Relaxed structures: Fm-3m VN(100) on Fm-3m HfN(100)

5 cells of VN(100) on 4 of HfN(100), with [031] along [011]; the film is strained by −1.5% and −1.5% in the plane and +1.1% along its normal. The learned potential PET-MAD placed the film on the substrate, for up to three pairs of terminations. DFT then relaxed up to 6 Å on each side of the interface, with the rest of the substrate held and the rest of the film rigid, and the same atoms of each slab alone.

The strained slab of Fm-3m VN(100) alone (30 N and 30 V atoms), relaxed in r2SCAN+rVV10:
60
Lattice="6.3839 0 0 0 6.3839 0 0 0 24" pbc="T T F"
N 5.628 0.373 6.653
N 4.296 2.958 6.667
N 0.472 4.201 6.684
N 3.052 5.535 6.651
N 1.773 1.682 6.75
V 4.947 4.856 6.948
V 3.741 1.046 6.952
V 6.19 2.279 6.971
V 2.383 3.647 6.966
V 1.144 6.102 6.966
V 5.568 0.464 8.763
V 1.748 1.687 8.777
V 4.367 2.889 8.769
V 0.568 4.267 8.787
V 2.992 5.466 8.759
N 3.649 1.004 8.894
N 6.263 2.358 8.929
N 2.453 3.557 8.917
N 4.967 4.872 8.866
N 1.101 6.176 8.917
N 5.579 0.384 10.921
N 1.793 1.713 10.946
N 4.341 2.917 10.925
N 0.493 4.246 10.945
N 3.017 5.511 10.915
V 3.667 0.979 11.088
V 6.27 2.294 11.091
V 2.466 3.631 11.086
V 4.92 4.821 11.079
V 1.1 6.226 11.089
V 5.605 0.407 13.04
N 3.69 1.046 13.04
V 1.775 1.684 13.04
N 6.244 2.322 13.04
V 4.329 2.961 13.04
N 2.413 3.599 13.04
V 0.498 4.238 13.04
N 4.967 4.876 13.04
V 3.052 5.514 13.04
N 1.137 6.153 13.04
N 5.607 0.403 15.082
N 1.777 1.679 15.082
N 4.331 2.956 15.082
N 0.5 4.233 15.082
N 3.054 5.51 15.082
V 3.69 1.04 15.218
V 6.244 2.317 15.218
V 2.414 3.593 15.218
V 4.967 4.87 15.218
V 1.137 6.147 15.218
V 5.605 0.406 17.02
V 1.775 1.683 17.02
V 4.328 2.96 17.02
V 0.498 4.236 17.02
V 3.052 5.513 17.02
N 3.694 1.046 17.284
N 6.248 2.322 17.284
N 2.417 3.599 17.284
N 4.971 4.876 17.284
N 1.141 6.153 17.284
